Relaxed surfaces of Zn2Ti3O8 (P3)

Miller indices refer to the conventional cell with roughly a = 5.5 Å, c = 6.9 Å. A slab's termination, or an adsorbate's site, needn't be the most stable one. Unless it was free, the lattice is the bulk crystal's, which may come from another functional.

A (0001) slab (16 O, 6 Ti and 4 Zn atoms), relaxed in r2SCAN with the first 11 atoms held:
26
Lattice="5.3504 0 0 -2.6752 4.6336 0 0 0 27.6586" pbc="T T F"
Zn 2.675 1.545 11.525
Ti 0 3.089 11.536
O 0.814 1.586 12.135
O -1.709 3.135 12.135
O 0.894 4.546 12.135
Zn 0 0 13.07
O -0.891 1.589 14.589
O 1.744 3.067 14.589
O -0.854 4.611 14.589
Ti 2.675 1.545 15.149
Ti 0 3.089 15.166
O -0.956 1.697 7.336
O 1.683 2.957 7.336
O -0.727 4.612 7.336
Ti 2.675 1.545 7.897
Ti 0 3.089 7.921
O 2.675 1.545 9.654
O 0 3.089 9.769
O 2.675 1.545 16.87
O 0 3.089 17.011
Zn 2.675 1.545 18.721
Ti 0 3.089 18.795
O 0.879 1.636 19.47
O -1.698 3.054 19.47
O 0.818 4.577 19.47
Zn 0 0 19.636

A (11-24) slab (56 O, 21 Ti and 14 Zn atoms), relaxed in r2SCAN with the first 62 atoms held:
91
Lattice="9.2671 0 0 0 12.9192 0 0 0 29.5921" pbc="T T F"
O 1.589 0.009 11.772
O 4.611 0.04 11.793
Ti 3.089 1.071 11.793
Ti 6.178 1.061 11.807
O 7.723 4.272 11.834
Ti 3.089 7.524 11.802
Zn 6.178 7.518 11.811
O 1.586 8.534 11.761
O 4.546 8.601 11.806
O 7.769 8.66 11.847
O 1.545 4.225 11.904
Zn 4.634 10.599 12.03
O 3.067 2.192 13.249
O 6.223 2.225 13.271
O 9.244 2.256 13.292
Ti 1.545 3.277 13.306
Ti 7.723 3.286 13.292
O 3.089 6.488 13.333
Zn 1.545 9.734 13.31
Ti 7.723 9.74 13.301
O 6.22 10.75 13.26
O 9.179 10.817 13.305
O 3.135 10.876 13.346
O 6.178 6.441 13.403
Zn 0 12.815 13.529
O 7.701 4.408 14.747
O 1.586 0.047 14.759
O 4.546 0.113 14.804
O 7.769 0.173 14.845
O 1.589 4.441 14.77
O 4.611 4.472 14.791
Ti 3.089 5.502 14.791
Ti 6.178 5.493 14.805
O 7.723 8.704 14.832
Zn 6.178 11.95 14.809
Ti 3.089 11.956 14.8
O 1.545 8.657 14.901
Zn 4.634 2.112 15.028
O 3.067 6.624 16.246
Zn 1.545 1.246 16.307
Ti 7.723 1.252 16.298
O 6.22 2.263 16.258
O 9.179 2.329 16.303
O 3.135 2.389 16.344
O 6.223 6.656 16.269
O 9.244 6.687 16.29
Ti 1.545 7.708 16.304
Ti 7.723 7.718 16.289
O 3.089 10.92 16.331
O 6.178 10.873 16.4
Zn 0 4.328 16.527
O 7.701 8.839 17.745
O 7.723 0.216 17.83
Ti 3.089 3.468 17.797
Zn 6.178 3.462 17.806
O 1.586 4.478 17.757
O 4.546 4.545 17.802
O 1.589 8.872 17.768
O 4.611 8.903 17.789
Ti 3.089 9.934 17.788
Ti 6.178 9.924 17.803
O 1.545 0.169 17.899
O 5.427 1.902 8.238
O 7.788 3.813 9.06
Zn 7.051 2.06 9.224
O 3.52 4.298 9.174
Ti 4.266 2.57 9.39
Zn 4.722 5.612 9.681
O 2.896 1.631 10.022
Zn 1.93 5.022 10.211
Ti 7.839 5.094 10.213
O 0.15 6.091 10.161
O 6.35 6.273 10.232
O 3.154 6.586 10.311
O 7.48 0.846 10.681
O 5.339 2.47 10.896
Zn 0.002 7.714 11.118
Zn 4.599 6.521 17.477
O 5.169 1.573 19.142
O 2.987 10.943 19.218
O 6.467 10.976 19.245
O 7.264 3.47 19.276
Ti 1.768 12.323 19.438
Ti 7.741 12.289 19.437
O 2.838 2.959 19.537
O 0.099 11.665 19.851
Ti 6.499 2.171 20.29
Ti 3.809 1.771 20.4
O 2.674 0.395 20.7
O 7.429 0.663 20.671
O 5.136 2.468 21.478
